Relaxed point defects in TaON (P21/c)

Each is one defect in a periodic cell, named by the atoms that it adds and removes. Nearby atoms may have rearranged, and its site needn't be the most stable one. Unless it was free, the lattice is the bulk crystal's, which may come from another functional.

Ta in place of one O atom (N32O31Ta33, charge +4, atomic moments summing to 0.8 μB), loosely relaxed in r2SCAN:
96
Lattice="-1.7339 0 10.2265 9.0755 0 5.1112 -0.8669 10.0697 5.1132" pbc="T T T"
N 1.805 1.243 2.424
Ta 0.702 2.358 3.752
O -0.471 0.903 4.34
O 4.513 0.887 4.297
O -0.434 5.922 4.337
N 1.372 3.774 5.011
N 1.911 1.308 5.152
N 1.882 6.301 5.211
N 6.814 1.31 5.268
O 3.677 4.184 5.876
Ta 0.506 9.864 6.06
Ta 0.436 0.186 6.173
Ta 5.353 0.216 6.229
Ta 0.395 5.272 6.211
Ta 5.387 5.291 6.205
Ta 2.471 2.751 6.526
Ta 2.501 7.699 6.581
Ta 7.174 2.788 6.664
O -0.872 1.568 6.927
O 4.14 1.664 6.882
O -0.853 6.687 6.898
O 4.14 6.677 6.906
N 0.966 3.805 7.542
N 5.784 3.866 7.619
N 1.001 8.754 7.571
N 1.525 1.194 7.689
N 6.415 1.246 7.807
N 1.46 6.239 7.769
N 6.437 6.292 7.781
Ta 0.088 2.312 8.548
O 3.212 3.381 8.469
O 8.113 3.407 8.478
O 3.241 8.433 8.477
Ta 4.921 2.306 8.822
Ta -0.035 7.313 8.769
Ta 4.948 7.349 8.798
Ta 1.992 4.833 9.12
Ta 1.938 9.87 9.098
Ta 6.898 4.852 9.158
O 3.694 5.913 9.437
O 3.676 0.891 9.459
O -1.291 5.913 9.475
O -1.43 1.069 9.719
N 0.46 3.788 10.129
N 0.505 8.801 10.085
N 5.468 8.799 10.149
N 5.45 3.752 10.162
N 0.929 1.332 10.285
N 5.993 6.342 10.349
N 1.046 6.367 10.319
N 5.979 1.288 10.363
O 7.775 4.141 11.021
O 2.831 4.19 10.982
O 2.78 9.232 10.968
O 7.769 9.203 11.044
Ta -0.813 2.474 11.125
Ta 4.531 5.285 11.342
Ta -0.414 5.383 11.329
Ta 4.529 0.198 11.357
Ta 1.731 2.8 11.702
Ta 6.491 2.75 11.703
Ta 1.573 7.811 11.671
Ta 6.484 7.765 11.726
O 3.237 1.595 12.034
O -1.737 6.673 12.021
O 3.261 6.688 12.001
N 0.027 3.817 12.633
N 5.01 3.809 12.704
N 0.075 8.838 12.655
N 5.023 8.851 12.699
N 5.549 1.239 12.929
N 0.608 6.283 12.883
N 5.568 6.266 12.897
O 2.397 8.458 13.546
O 2.335 3.36 13.57
O 7.365 3.41 13.566
O 7.346 8.441 13.569
Ta 4.082 2.287 13.933
Ta -0.897 7.285 13.85
Ta 4.081 7.327 13.898
Ta 1.095 4.821 14.239
Ta 6.067 4.814 14.226
Ta 1.175 9.858 14.201
Ta 6.057 9.837 14.265
O 2.805 5.929 14.557
N -0.229 8.687 15.169
N 4.572 3.778 15.257
N 4.583 8.777 15.262
N 5.147 6.329 15.446
O 1.934 9.212 16.135
O 6.918 9.173 16.113
O 6.911 4.059 16.16
Ta 5.638 7.794 16.811
N 4.168 8.845 17.821
O 6.513 8.519 18.711
Ta 5.172 9.859 19.378

Ta in place of one O atom (N32O31Ta33, charge +6, atomic moments summing to 0.8 μB), loosely relaxed in r2SCAN:
96
Lattice="-1.7339 0 10.2265 9.0755 0 5.1112 -0.8669 10.0697 5.1132" pbc="T T T"
N 0.134 1.5 1.885
Ta 0.65 2.338 3.71
O 4.581 0.876 4.344
O -0.453 0.863 4.401
O -0.424 5.908 4.35
N 1.377 3.787 4.935
N 1.957 1.302 4.992
N 1.926 6.336 5.22
N 6.913 1.312 5.264
O 3.701 4.171 5.881
Ta 0.467 0.129 6.147
Ta 0.41 5.319 6.188
Ta 5.4 5.285 6.238
Ta 0.346 9.998 6.167
Ta 5.434 0.208 6.255
Ta 2.524 2.737 6.435
Ta 2.486 7.769 6.605
Ta 7.183 2.712 6.748
O -0.79 1.661 6.826
O 4.166 1.65 6.853
O -0.826 6.733 6.921
O 4.138 6.688 6.886
N 1.056 3.855 7.449
N 1.618 1.125 7.648
N 5.81 3.851 7.655
N 1.096 9.095 7.687
N 6.39 1.235 7.843
N 6.459 6.272 7.792
N 1.435 6.35 7.78
Ta 0.24 2.306 8.361
O 3.22 3.385 8.439
O 3.301 8.384 8.49
O 8.121 3.39 8.551
Ta 4.888 2.311 8.838
Ta -0.064 7.326 8.806
Ta 4.991 7.342 8.796
Ta 2.045 4.89 9.064
Ta 6.894 4.865 9.203
Ta 2.125 9.753 9.313
O -1.284 0.91 9.427
O 3.728 5.918 9.441
O 3.635 0.912 9.495
O -1.276 5.926 9.496
N 0.555 3.819 10.037
N 5.452 3.739 10.193
N 0.554 8.748 10.179
N 5.474 8.793 10.158
N 1.044 6.342 10.34
N 5.981 1.293 10.369
N 6.007 6.334 10.37
N 0.86 1.373 10.522
Ta -1.008 2.609 10.564
O 7.777 9.094 10.937
O 2.862 4.224 10.951
O 7.767 4.188 11.102
O 2.854 9.148 11.067
Ta -0.399 5.349 11.348
Ta 4.53 0.216 11.364
Ta 4.556 5.285 11.368
Ta 1.771 2.852 11.634
Ta 6.503 2.73 11.703
Ta 1.567 7.737 11.746
Ta 6.49 7.763 11.731
O -1.69 6.671 12.013
O 3.265 6.662 12.045
O 3.22 1.596 12.07
N 0.06 3.541 12.509
N 5.052 3.819 12.74
N 0.071 8.797 12.714
N 5.042 8.847 12.731
N 5.562 1.247 12.912
N 0.602 6.185 12.895
N 5.584 6.278 12.922
O 2.365 3.378 13.554
O 2.376 8.425 13.612
O 7.377 8.471 13.572
O 7.362 3.324 13.783
Ta 4.122 2.31 13.941
Ta -0.897 7.306 13.887
Ta 4.093 7.328 13.93
Ta 1.142 4.81 14.257
Ta 6.043 4.853 14.273
Ta 1.156 9.79 14.265
Ta 6.064 9.832 14.297
O 2.829 5.913 14.585
N -0.334 8.735 15.248
N 4.589 3.756 15.31
N 4.602 8.777 15.285
N 5.152 6.323 15.463
O 1.944 9.208 16.135
O 6.941 9.177 16.148
O 6.9 4.139 16.213
Ta 5.661 7.78 16.828
N 4.178 8.845 17.819
O 6.496 8.438 18.688
Ta 5.206 9.836 19.336

Ta in place of one N atom (N31O32Ta33, charge +2), loosely relaxed in r2SCAN:
96
Lattice="-1.7339 0 10.2265 9.0755 0 5.1112 -0.8669 10.0697 5.1132" pbc="T T T"
Ta 1.287 0.232 1.077
O -0.019 1.586 1.809
N 2.311 1.274 2.645
Ta 0.466 4.699 2.999
Ta 0.781 2.101 3.696
O 4.547 0.889 4.332
O -0.461 0.771 4.395
O -0.495 5.944 4.37
N 1.298 3.789 4.801
N 1.885 1.274 5.242
N 6.849 1.286 5.228
N 1.889 6.345 5.193
O 3.658 4.148 5.923
Ta 0.395 0.191 6.245
Ta 5.377 0.219 6.224
Ta 0.4 5.292 6.225
Ta 5.402 5.261 6.249
Ta 2.419 2.723 6.542
Ta 2.432 7.781 6.538
Ta 7.354 2.692 6.596
O -0.862 1.639 6.906
O 4.099 1.619 6.896
O -0.843 6.704 6.859
O 4.125 6.69 6.868
N 0.948 3.792 7.504
N 5.871 3.793 7.576
N 0.951 8.872 7.554
N 1.461 6.258 7.718
N 1.452 1.214 7.773
N 6.411 1.201 7.778
N 6.395 6.262 7.799
O 3.228 3.357 8.443
O 3.225 8.425 8.457
O 8.066 3.217 8.614
Ta 0.019 7.42 8.693
Ta -0.022 2.283 8.756
Ta 4.941 2.273 8.783
Ta 4.931 7.344 8.776
Ta 2.033 4.814 9.054
Ta 1.995 9.856 9.122
Ta 6.822 4.81 9.195
O -1.278 0.896 9.45
O 3.693 0.863 9.447
O 3.713 5.873 9.4
O -1.301 5.991 9.383
N 0.536 3.753 10.118
N 0.496 8.813 10.122
N 5.466 8.787 10.13
N 5.391 3.706 10.17
N 1.17 6.441 10.189
N 1.043 1.307 10.321
N 5.999 1.275 10.347
N 5.942 6.326 10.353
O 2.776 4.182 11.011
O 7.736 4.185 11.045
Ta -0.304 5.35 10.989
O 2.804 9.184 10.998
O 7.776 9.199 10.999
Ta 4.52 0.225 11.344
Ta 4.483 5.249 11.351
Ta 1.565 2.724 11.668
Ta 6.501 2.739 11.703
Ta 1.579 7.792 11.661
Ta 6.504 7.793 11.676
O 3.255 1.66 11.995
O 3.224 6.654 12.017
O -1.787 6.605 12.065
N 5.021 3.816 12.709
N 0.084 8.811 12.678
N 5.013 8.824 12.68
N 0.469 6.077 12.795
N 5.553 1.244 12.909
N 5.55 6.26 12.892
O 2.332 3.388 13.545
O 7.337 8.444 13.541
O 7.351 3.428 13.613
O 2.361 8.405 13.563
Ta -0.859 7.391 13.847
Ta 4.092 2.298 13.902
Ta 4.095 7.338 13.902
Ta 6.066 4.843 14.224
Ta 1.129 9.849 14.241
Ta 1.214 4.826 14.271
Ta 6.044 9.814 14.259
O 2.852 5.941 14.587
N -0.351 8.814 15.242
N 4.65 3.75 15.26
N 4.58 8.767 15.258
N 5.156 6.31 15.46
O 6.901 9.142 16.149
O 1.946 9.21 16.13
O 7.02 4.132 16.377
Ta 5.635 7.765 16.82
N 4.167 8.849 17.812
O 6.486 8.449 18.688
Ta 5.214 9.84 19.358

Ta in place of one N atom (N31O32Ta33, charge +4), loosely relaxed in r2SCAN:
96
Lattice="-1.7339 0 10.2265 9.0755 0 5.1112 -0.8669 10.0697 5.1132" pbc="T T T"
Ta 1.28 0.244 1.083
O -0.012 1.627 1.811
N 2.312 1.29 2.65
Ta 0.272 4.795 2.842
Ta 0.811 2.111 3.698
O 4.541 0.89 4.336
O -0.485 5.965 4.346
O -0.443 0.822 4.378
N 1.263 3.87 4.701
N 1.88 1.306 5.235
N 6.842 1.274 5.218
N 1.905 6.361 5.196
O 3.636 4.143 5.934
Ta 0.403 0.186 6.242
Ta 5.385 0.201 6.226
Ta 0.409 5.287 6.203
Ta 5.394 5.246 6.269
Ta 2.446 2.705 6.569
Ta 7.307 2.66 6.587
Ta 2.445 7.785 6.554
O -0.836 6.698 6.848
O -0.863 1.626 6.908
O 4.103 1.599 6.913
O 4.139 6.682 6.885
N 0.962 3.781 7.47
N 5.852 3.776 7.621
N 0.966 8.881 7.556
N 1.463 6.254 7.715
N 1.455 1.191 7.773
N 6.416 1.193 7.778
N 6.435 6.229 7.811
O 3.226 3.334 8.464
O 8.119 3.31 8.497
O 3.237 8.418 8.47
Ta -0.02 2.272 8.741
Ta 0.029 7.419 8.69
Ta 4.935 2.252 8.79
Ta 4.94 7.341 8.775
Ta 2.05 4.815 9.039
Ta 2.006 9.853 9.119
Ta 6.723 4.815 9.288
O 3.723 5.865 9.405
O -1.289 5.987 9.368
O 3.7 0.841 9.453
O -1.278 0.896 9.454
N 0.556 3.738 10.091
N 0.507 8.828 10.118
N 5.477 8.775 10.137
N 5.358 3.689 10.203
N 1.18 6.447 10.201
N 1.045 1.294 10.32
N 6.015 1.274 10.346
N 5.928 6.321 10.374
Ta -0.285 5.319 10.943
O 2.766 4.19 11.021
O 7.733 4.165 11.011
O 2.809 9.185 11.002
O 7.779 9.208 11.007
Ta 4.531 0.215 11.344
Ta 4.455 5.249 11.386
Ta 1.589 2.701 11.646
Ta 6.497 2.721 11.728
Ta 1.597 7.805 11.652
Ta 6.517 7.795 11.693
O 3.258 1.668 11.981
O 3.214 6.647 12.039
O -1.743 6.606 12.06
N 5.011 3.815 12.731
N 0.092 8.785 12.677
N 5.018 8.819 12.696
N 0.458 6.018 12.818
N 5.54 1.237 12.913
N 5.551 6.263 12.906
O 2.294 3.397 13.547
O 7.357 8.456 13.538
O 7.352 3.424 13.608
O 2.361 8.387 13.573
Ta 4.074 2.3 13.906
Ta 4.1 7.339 13.916
Ta -0.851 7.431 13.892
Ta 6.056 4.84 14.231
Ta 1.142 9.843 14.245
Ta 1.224 4.87 14.269
Ta 6.058 9.808 14.258
O 2.848 5.925 14.612
N 4.615 3.743 15.276
N -0.346 8.822 15.256
N 4.597 8.769 15.264
N 5.147 6.306 15.476
O 6.919 9.138 16.139
O 1.956 9.205 16.143
O 6.954 4.167 16.325
Ta 5.64 7.771 16.822
N 4.181 8.835 17.813
O 6.503 8.449 18.689
Ta 5.218 9.84 19.363

Ta in place of one N atom (N31O32Ta33, charge +6), loosely relaxed in r2SCAN:
96
Lattice="-1.7339 0 10.2265 9.0755 0 5.1112 -0.8669 10.0697 5.1132" pbc="T T T"
Ta 1.283 0.251 1.067
O -0.019 1.634 1.808
N 2.29 1.355 2.623
Ta 0.067 4.852 2.86
Ta 0.751 2.064 3.701
O 4.527 0.922 4.331
N 1.219 3.92 4.336
O -0.461 0.793 4.407
O -0.508 6.05 4.39
N 6.844 1.273 5.204
N 1.855 1.354 5.238
N 1.902 6.345 5.213
O 3.582 4.116 5.926
Ta 5.411 0.183 6.218
Ta 0.391 5.321 6.219
Ta 0.395 0.178 6.256
Ta 5.387 5.234 6.287
Ta 2.499 2.634 6.642
Ta 7.276 2.648 6.581
Ta 2.458 7.795 6.573
O -0.86 1.625 6.919
O -0.837 6.69 6.874
O 4.138 6.674 6.9
O 4.118 1.562 6.953
N 0.99 3.779 7.425
N 5.822 3.766 7.633
N 0.98 8.913 7.56
N 1.457 6.269 7.733
N 1.449 1.169 7.788
N 6.427 1.18 7.774
N 6.455 6.209 7.813
O 3.222 3.301 8.52
O 8.087 3.264 8.474
O 3.241 8.428 8.476
Ta -0.024 2.27 8.739
Ta 0.037 7.447 8.698
Ta 4.959 2.238 8.817
Ta 4.944 7.344 8.776
Ta 2.065 4.817 9.037
Ta 2.017 9.878 9.114
Ta 6.698 4.824 9.332
O 3.717 5.861 9.4
O -1.292 6.009 9.392
O 3.721 0.818 9.462
O -1.275 0.906 9.454
N 0.533 3.741 10.127
N 5.486 8.777 10.132
N 0.532 8.853 10.116
N 5.35 3.678 10.234
N 1.162 6.449 10.219
N 1.052 1.289 10.307
N 6.041 1.264 10.352
N 5.906 6.326 10.385
Ta -0.284 5.329 10.914
O 2.765 4.201 11.012
O 7.758 4.157 10.988
O 2.823 9.203 10.988
O 7.792 9.205 11.002
Ta 4.574 0.176 11.336
Ta 4.449 5.242 11.402
Ta 1.71 2.628 11.614
Ta 1.631 7.832 11.65
Ta 6.498 2.713 11.743
Ta 6.522 7.797 11.693
O 3.302 1.661 11.947
O -1.745 6.603 12.046
O 3.211 6.641 12.051
N 5 3.809 12.748
N 0.116 8.769 12.67
N 5.029 8.809 12.69
N 0.429 5.979 12.809
N 5.538 1.233 12.914
N 5.563 6.255 12.913
O 2.221 3.432 13.5
O 7.368 8.459 13.532
O 7.359 3.437 13.603
O 2.377 8.383 13.568
Ta 4.074 2.311 13.917
Ta 4.122 7.337 13.912
Ta -0.832 7.445 13.894
Ta 6.045 4.833 14.245
Ta 1.167 9.827 14.25
Ta 1.246 4.956 14.295
Ta 6.062 9.797 14.26
O 2.853 5.953 14.636
N 4.577 3.742 15.282
N -0.326 8.812 15.262
N 4.611 8.758 15.264
N 5.14 6.295 15.481
O 6.93 9.121 16.14
O 1.971 9.206 16.153
O 6.914 4.19 16.315
Ta 5.642 7.76 16.816
N 4.196 8.816 17.817
O 6.529 8.455 18.677
Ta 5.233 9.832 19.355

Ta in place of one N atom (N31O32Ta33, charge +8), loosely relaxed in r2SCAN:
96
Lattice="-1.7339 0 10.2265 9.0755 0 5.1112 -0.8669 10.0697 5.1132" pbc="T T T"
Ta 1.261 0.331 1.121
O -0.013 1.699 1.88
N 2.29 1.37 2.691
Ta 0.275 4.81 2.971
Ta 0.766 2.068 3.792
O 4.571 0.906 4.327
O -0.534 5.931 4.34
O -0.464 0.786 4.436
N 1.238 3.81 4.749
N 1.862 6.348 4.979
N 6.864 1.314 5.235
N 1.868 1.255 5.258
O 3.649 4.09 5.913
Ta 5.416 0.252 6.231
Ta 0.381 5.269 6.207
Ta 0.379 0.14 6.261
Ta 5.435 5.269 6.278
Ta 2.456 7.79 6.542
Ta 2.405 2.653 6.59
Ta 7.308 2.7 6.609
O -0.818 6.748 6.801
O -0.865 1.613 6.901
O 4.096 1.589 6.927
O 4.122 6.66 6.856
N 0.96 3.784 7.451
N 0.985 8.926 7.543
N 5.841 3.801 7.626
N 1.472 6.282 7.685
N 1.433 1.148 7.778
N 6.44 1.231 7.792
N 6.454 6.256 7.794
O 3.225 3.331 8.435
O 3.234 8.424 8.421
O 8.128 3.375 8.548
Ta -0.056 2.257 8.728
Ta 0.028 7.494 8.653
Ta 4.943 2.264 8.792
Ta 4.94 7.385 8.757
Ta 2.102 4.812 8.993
Ta 2.04 9.905 9.08
Ta 6.66 4.848 9.309
O -1.324 5.992 9.281
O 3.713 5.902 9.394
O -1.292 0.903 9.473
O 3.695 0.864 9.466
N 0.568 3.752 9.984
N 0.541 8.844 10.106
N 5.462 8.803 10.136
N 5.342 3.69 10.212
N 6.016 1.274 10.349
N 1.023 1.357 10.349
N 1.116 6.438 10.284
N 5.909 6.354 10.364
Ta -0.305 5.274 10.734
O 2.863 9.23 10.947
O 2.792 4.186 10.958
O 7.708 4.201 11.041
O 7.768 9.262 11.028
Ta 4.523 0.245 11.352
Ta 4.442 5.274 11.371
Ta 1.709 7.919 11.609
Ta 6.493 2.73 11.727
Ta 1.635 2.779 11.664
Ta 6.522 7.827 11.683
O 3.244 1.689 11.973
O 3.136 6.624 12.048
O -1.426 6.524 12.181
N 0.373 4.492 12.569
N 4.994 3.836 12.713
N 0.141 8.679 12.717
N 5.02 8.853 12.703
N 5.538 1.255 12.908
N 5.515 6.298 12.878
O 2.397 8.453 13.533
O 7.363 8.469 13.537
O 2.375 3.361 13.577
O 7.326 3.421 13.631
Ta 4.101 2.32 13.912
Ta 4.106 7.387 13.9
Ta -0.962 7.674 14.004
Ta 6.016 4.859 14.182
Ta 6.039 9.821 14.269
Ta 1.176 9.884 14.277
Ta 1.345 4.782 14.405
O 2.832 5.957 14.584
N 4.64 3.776 15.285
N 4.59 8.779 15.281
N -0.364 8.911 15.309
N 5.167 6.33 15.462
O 1.957 9.203 16.138
O 6.947 9.068 16.166
O 6.967 4.239 16.459
Ta 5.609 7.781 16.809
N 4.175 8.851 17.802
O 6.423 8.441 18.728
Ta 5.171 9.899 19.389

Ta in place of one N atom (N31O32Ta33, charge +3, atomic moments summing to 0.8 μB), loosely relaxed in r2SCAN:
96
Lattice="-1.7339 0 10.2265 9.0755 0 5.1112 -0.8669 10.0697 5.1132" pbc="T T T"
Ta 1.283 0.239 1.079
O -0.019 1.596 1.819
N 2.313 1.281 2.65
Ta 0.385 4.722 2.934
Ta 0.794 2.096 3.706
O 4.545 0.891 4.334
O -0.456 0.792 4.393
O -0.482 5.937 4.351
N 1.284 3.818 4.761
N 1.883 1.284 5.242
N 6.848 1.281 5.225
N 1.895 6.354 5.192
O 3.644 4.149 5.925
Ta 0.396 0.188 6.247
Ta 5.381 0.211 6.225
Ta 0.403 5.285 6.215
Ta 5.397 5.257 6.256
Ta 2.438 7.783 6.544
Ta 2.43 2.716 6.553
Ta 7.335 2.681 6.593
O -0.863 1.632 6.909
O 4.1 1.612 6.903
O -0.839 6.702 6.85
O 4.13 6.688 6.873
N 0.953 3.786 7.491
N 5.86 3.787 7.598
N 0.957 8.877 7.554
N 1.463 6.256 7.711
N 1.453 1.204 7.774
N 6.411 1.199 7.778
N 6.406 6.249 7.807
O 3.227 3.347 8.452
O 3.232 8.423 8.461
O 8.083 3.26 8.566
Ta 0.023 7.422 8.689
Ta -0.023 2.28 8.75
Ta 4.936 2.262 8.788
Ta 4.935 7.345 8.776
Ta 2.041 4.817 9.046
Ta 2.004 9.853 9.12
Ta 6.769 4.813 9.233
O 3.695 0.854 9.45
O 3.718 5.87 9.401
O -1.299 5.994 9.371
O -1.278 0.896 9.453
N 0.546 3.749 10.105
N 0.5 8.823 10.12
N 5.47 8.782 10.135
N 5.377 3.701 10.183
N 1.182 6.453 10.184
N 1.043 1.304 10.321
N 6.005 1.276 10.348
N 5.939 6.323 10.361
Ta -0.289 5.347 10.95
O 2.773 4.186 11.016
O 7.731 4.178 11.033
O 2.807 9.185 11
O 7.779 9.201 11.002
Ta 4.525 0.221 11.346
Ta 4.471 5.25 11.368
Ta 1.575 2.717 11.66
Ta 6.501 2.732 11.715
Ta 1.588 7.796 11.655
Ta 6.51 7.793 11.684
O 3.256 1.666 11.988
O 3.223 6.653 12.023
O -1.771 6.59 12.071
N 5.017 3.816 12.72
N 0.086 8.798 12.677
N 5.014 8.822 12.689
N 0.472 6.063 12.797
N 5.547 1.242 12.913
N 5.551 6.261 12.899
O 2.312 3.394 13.547
O 7.345 8.452 13.538
O 7.351 3.426 13.612
O 2.361 8.398 13.568
Ta 4.083 2.301 13.905
Ta 4.094 7.339 13.908
Ta -0.851 7.412 13.868
Ta 6.062 4.842 14.231
Ta 1.135 9.847 14.243
Ta 1.213 4.848 14.266
Ta 6.048 9.811 14.259
O 2.849 5.931 14.594
N -0.352 8.819 15.246
N 4.634 3.747 15.27
N 4.587 8.767 15.263
N 5.15 6.308 15.468
O 6.91 9.135 16.146
O 1.949 9.211 16.136
O 7.004 4.137 16.356
Ta 5.64 7.762 16.824
N 4.176 8.843 17.813
O 6.496 8.444 18.692
Ta 5.216 9.841 19.361

Ta in place of one N atom (N31O32Ta33, charge +5, atomic moments summing to 0.8 μB), loosely relaxed in r2SCAN:
96
Lattice="-1.7339 0 10.2265 9.0755 0 5.1112 -0.8669 10.0697 5.1132" pbc="T T T"
Ta 1.273 0.252 1.079
O -0.019 1.631 1.812
N 2.311 1.297 2.644
Ta 0.229 4.782 2.83
Ta 0.813 2.109 3.696
O 4.539 0.893 4.337
O -0.47 5.944 4.328
O -0.438 0.822 4.38
N 1.252 3.894 4.638
N 1.88 1.316 5.233
N 6.843 1.273 5.212
N 1.894 6.368 5.2
O 3.624 4.14 5.937
Ta 0.4 0.187 6.24
Ta 5.397 0.195 6.226
Ta 0.411 5.286 6.206
Ta 5.391 5.243 6.274
Ta 2.466 2.682 6.584
Ta 7.297 2.654 6.579
Ta 2.449 7.787 6.558
O -0.835 6.694 6.846
O -0.862 1.626 6.905
O 4.108 1.587 6.927
O 4.135 6.68 6.89
N 0.976 3.775 7.451
N 5.841 3.771 7.625
N 0.966 8.888 7.554
N 1.462 6.257 7.726
N 1.453 1.184 7.772
N 6.425 1.192 7.777
N 6.433 6.224 7.812
O 3.228 3.318 8.478
O 8.121 3.323 8.49
O 3.236 8.418 8.475
Ta -0.025 2.271 8.732
Ta 0.032 7.432 8.682
Ta 4.945 2.245 8.798
Ta 4.94 7.347 8.775
Ta 2.07 4.807 9.027
Ta 2.012 9.858 9.113
Ta 6.694 4.82 9.302
O -1.279 0.895 9.449
O 3.724 5.863 9.405
O -1.281 5.982 9.38
O 3.704 0.837 9.459
N 0.556 3.747 10.075
N 0.519 8.829 10.119
N 5.479 8.776 10.139
N 5.347 3.684 10.214
N 1.175 6.443 10.216
N 1.039 1.304 10.313
N 6.023 1.271 10.347
N 5.922 6.323 10.378
Ta -0.252 5.326 10.912
O 2.758 4.2 11.023
O 7.733 4.165 11
O 2.815 9.193 11.002
O 7.781 9.21 11.008
Ta 4.537 0.211 11.345
Ta 4.449 5.248 11.395
Ta 1.603 2.692 11.635
Ta 6.496 2.721 11.731
Ta 1.618 7.83 11.66
Ta 6.518 7.794 11.696
O 3.259 1.672 11.974
O 3.208 6.648 12.047
O -1.748 6.583 12.063
N 5.005 3.814 12.736
N 0.103 8.782 12.679
N 5.023 8.817 12.7
N 0.427 6.01 12.841
N 5.537 1.236 12.911
N 5.552 6.261 12.911
O 2.28 3.399 13.543
O 7.362 8.453 13.538
O 7.352 3.427 13.602
O 2.363 8.39 13.574
Ta 4.069 2.299 13.904
Ta 4.104 7.339 13.92
Ta -0.846 7.468 13.901
Ta 6.048 4.832 14.237
Ta 1.233 4.873 14.272
Ta 6.063 9.808 14.262
Ta 1.15 9.851 14.251
O 2.839 5.933 14.62
N 4.601 3.74 15.276
N -0.343 8.836 15.257
N 4.602 8.768 15.268
N 5.142 6.302 15.477
O 6.926 9.13 16.143
O 1.956 9.208 16.148
O 6.94 4.172 16.319
Ta 5.638 7.763 16.82
N 4.186 8.83 17.815
O 6.502 8.434 18.695
Ta 5.217 9.841 19.362

Ta in place of one N atom (N31O32Ta33, charge +7, atomic moments summing to 0.8 μB), loosely relaxed in r2SCAN:
96
Lattice="-1.7339 0 10.2265 9.0755 0 5.1112 -0.8669 10.0697 5.1132" pbc="T T T"
Ta 1.265 0.328 1.113
O -0.025 1.683 1.871
N 2.286 1.38 2.683
Ta 0.284 4.79 2.947
Ta 0.757 2.088 3.774
O 4.571 0.902 4.324
O -0.522 5.936 4.345
O -0.466 0.794 4.436
N 1.251 3.814 4.759
N 1.882 6.355 5.046
N 6.862 1.312 5.238
N 1.86 1.263 5.256
O 3.655 4.097 5.916
Ta 5.41 0.251 6.23
Ta 0.384 5.273 6.205
Ta 0.385 0.146 6.259
Ta 5.431 5.27 6.277
Ta 2.446 7.791 6.545
Ta 2.407 2.668 6.576
Ta 7.301 2.698 6.614
O -0.815 6.754 6.804
O -0.864 1.616 6.904
O 4.094 1.598 6.918
O 4.126 6.668 6.86
N 0.956 3.785 7.46
N 0.981 8.932 7.543
N 5.831 3.803 7.623
N 1.468 6.281 7.698
N 1.434 1.147 7.777
N 6.427 1.229 7.794
N 6.455 6.255 7.796
O 3.217 3.334 8.438
O 3.231 8.427 8.434
O 8.09 3.368 8.572
Ta -0.045 2.263 8.734
Ta 0.03 7.486 8.657
Ta 4.931 2.265 8.793
Ta 4.938 7.38 8.76
Ta 2.081 4.814 9.008
Ta 2.03 9.913 9.082
Ta 6.682 4.839 9.295
O -1.317 5.992 9.273
O 3.713 5.898 9.394
O -1.289 0.903 9.47
O 3.692 0.858 9.462
N 0.553 3.757 10.007
N 0.537 8.847 10.104
N 5.462 8.803 10.134
N 5.349 3.693 10.207
N 1.03 1.355 10.348
N 1.121 6.445 10.274
N 6.01 1.275 10.35
N 5.916 6.352 10.363
Ta -0.318 5.297 10.764
O 2.797 4.186 10.962
O 7.71 4.201 11.049
O 2.854 9.238 10.951
O 7.766 9.261 11.025
Ta 4.523 0.241 11.351
Ta 4.453 5.274 11.369
Ta 1.701 7.917 11.604
Ta 6.497 2.73 11.725
Ta 1.637 2.783 11.671
Ta 6.522 7.826 11.681
O 3.249 1.688 11.973
O 3.149 6.631 12.039
O -1.46 6.541 12.138
N 0.421 4.515 12.58
N 5.002 3.835 12.712
N 0.138 8.667 12.714
N 5.021 8.851 12.699
N 5.54 1.25 12.908
N 5.523 6.295 12.88
O 2.397 8.443 13.536
O 7.36 8.471 13.538
O 2.388 3.356 13.59
O 7.329 3.417 13.629
Ta 4.103 2.321 13.914
Ta 4.113 7.383 13.899
Ta -0.965 7.622 13.993
Ta 6.024 4.856 14.183
Ta 6.041 9.826 14.268
Ta 1.165 9.872 14.271
Ta 1.331 4.794 14.394
O 2.836 5.959 14.578
N 4.641 3.776 15.285
N 4.595 8.776 15.28
N -0.375 8.896 15.292
N 5.171 6.326 15.463
O 1.953 9.202 16.135
O 6.943 9.08 16.167
O 6.972 4.202 16.433
Ta 5.617 7.778 16.811
N 4.18 8.848 17.801
O 6.431 8.439 18.729
Ta 5.176 9.894 19.387
